Relaxed surfaces of LaHTe (P-6m2)

Miller indices refer to the conventional cell with roughly a = 4.2 Å, c = 4.5 Å. A slab's termination, or an adsorbate's site, needn't be the most stable one. Unless it was free, the lattice is the bulk crystal's, which may come from another functional.

A (10-11) slab (12 H, 12 La and 12 Te atoms), relaxed in r2SCAN with the first 18 atoms held:
36
Lattice="6.1458 0 0 -2.9299 7.9651 0 0 0 32.6349" pbc="T T F"
La 0.286 2.366 12.541
La -1.179 6.348 12.541
Te 3.359 1.236 13.013
Te 1.894 5.218 13.013
H 0.286 0.105 13.485
H -1.179 4.088 13.485
La 3.502 3.549 15.373
La 2.037 7.531 15.373
Te 0.429 2.419 15.845
Te -1.036 6.401 15.845
H 3.502 1.288 16.317
H 2.037 5.271 16.317
La 2.037 0.749 18.206
La 0.572 4.732 18.206
Te 3.645 3.601 18.678
Te 2.18 7.584 18.678
H 0.572 2.471 19.15
H -0.893 6.454 19.15
H 0.798 7.088 8.623
La 3.34 1.07 9.864
La 1.731 5.323 9.852
Te -1.307 4.06 9.985
Te 0.273 0.086 10.101
H 1.775 2.921 10.513
H 0.36 6.915 10.834
La 5.27 1.938 21.073
La 3.768 5.905 21.12
Te 2.192 0.792 21.444
Te 0.706 4.796 21.521
H 3.759 3.619 21.913
H 2.282 7.645 21.936
La 2.447 3.022 23.8
La 0.878 7.238 23.825
Te -0.717 1.985 24.296
Te 3.77 5.915 24.396
H 2.552 0.936 24.595

A (11-22) slab (10 H, 10 La and 10 Te atoms), relaxed in r2SCAN:
30
Lattice="6.1458 0 0 0 7.3499 0 0 0 29.4532" pbc="T T F"
Te 0.249 6.18 7.724
La 3.271 7.195 8.035
H 3.08 5 8.119
H 1.801 1.25 9.294
Te 4.821 2.443 9.278
La 1.717 3.722 9.383
La 0.276 0.015 10.852
H 0.284 4.901 10.899
Te 3.345 6.111 10.961
H 4.96 1.209 12.426
Te 1.893 2.439 12.417
La 4.97 3.641 12.407
Te 0.427 6.124 13.949
La 3.506 0.001 13.984
H 3.507 4.892 13.951
H 2.032 1.217 15.502
Te 5.112 2.449 15.504
La 2.032 3.676 15.469
H 0.578 4.884 17.028
Te 3.645 6.114 17.036
La 0.569 7.316 17.046
Te 2.193 2.436 18.492
H 5.255 1.227 18.554
La 5.263 3.69 18.601
La 3.822 0.047 20.07
H 3.738 4.925 20.159
Te 0.718 6.118 20.175
H 2.459 1.325 21.334
La 2.268 3.52 21.418
Te 5.29 2.505 21.729

A (10-11) slab (6 H, 6 La and 6 Te atoms), relaxed in r2SCAN with the first 6 atoms held:
18
Lattice="4.2435 0 0 2.1217 5.768 0 0 0 30.7466" pbc="T T F"
La 2.122 1.085 13.485
Te 4.243 3.579 13.957
H 4.243 0.305 14.429
La 2.122 4.512 16.317
Te 2.122 1.238 16.79
H 4.243 3.731 17.262
Te 2.122 2.535 8.009
La 4.243 0.043 8.055
H 4.243 5.002 8.712
La 4.243 3.383 10.655
Te 4.243 0.11 11.122
H 2.122 2.617 11.485
La 4.243 2.184 19.227
Te 2.122 4.676 19.561
H 2.122 1.374 20.036
La 4.243 5.635 21.973
Te 4.243 2.379 22.477
H 2.122 5.069 22.682

A (20-21) slab (9 H, 9 La and 9 Te atoms), relaxed in r2SCAN with the first 12 atoms held:
27
Lattice="4.2435 0 0 2.1217 9.621 0 0 0 30.6402" pbc="T T F"
H 4.243 6.346 12.631
Te 2.122 3.823 12.914
La 4.243 1.301 13.197
H 2.122 0.833 14.33
Te 2.122 7.932 14.613
La 4.243 5.41 14.896
H 2.122 4.942 16.028
Te 4.243 2.42 16.311
La 4.243 9.518 16.594
H 2.122 9.051 17.726
Te 4.243 6.528 18.009
La 2.122 4.006 18.292
Te 4.243 1.083 7.746
La 4.243 8.373 8.354
Te 4.243 5.289 9.346
H 2.122 7.79 9.261
La 2.122 2.726 9.805
H 4.243 2.257 10.878
Te 4.243 9.345 11.265
La 2.122 6.772 11.538
H 4.243 3.512 19.332
Te 2.122 1.018 19.713
La 2.122 8.075 19.988
H 4.243 7.82 20.864
Te 2.122 5.137 21.331
La 4.243 2.786 21.6
H 2.122 2.286 22.597

A (11-20) slab (7 H, 7 La and 7 Te atoms), relaxed in r2SCAN:
21
Lattice="4.4457 0 0 0 7.3499 0 0 0 28.3704" pbc="T T F"
Te 2.223 5.98 7.636
H 0 1.482 8.067
La 0 3.734 8.05
La 0 7.324 9.833
Te 2.223 2.419 9.988
H 0 4.863 10.01
H 0 1.203 12.049
Te 2.223 6.12 12.033
La 0 3.657 12.102
Te 2.223 2.42 14.185
H 0 4.888 14.185
La 0 7.325 14.185
H 0 1.203 16.322
La 0 3.657 16.268
Te 2.223 6.12 16.337
Te 2.223 2.419 18.382
H 0 4.863 18.361
La 0 7.324 18.538
H 0 1.482 20.304
La 0 3.734 20.32
Te 2.223 5.98 20.734
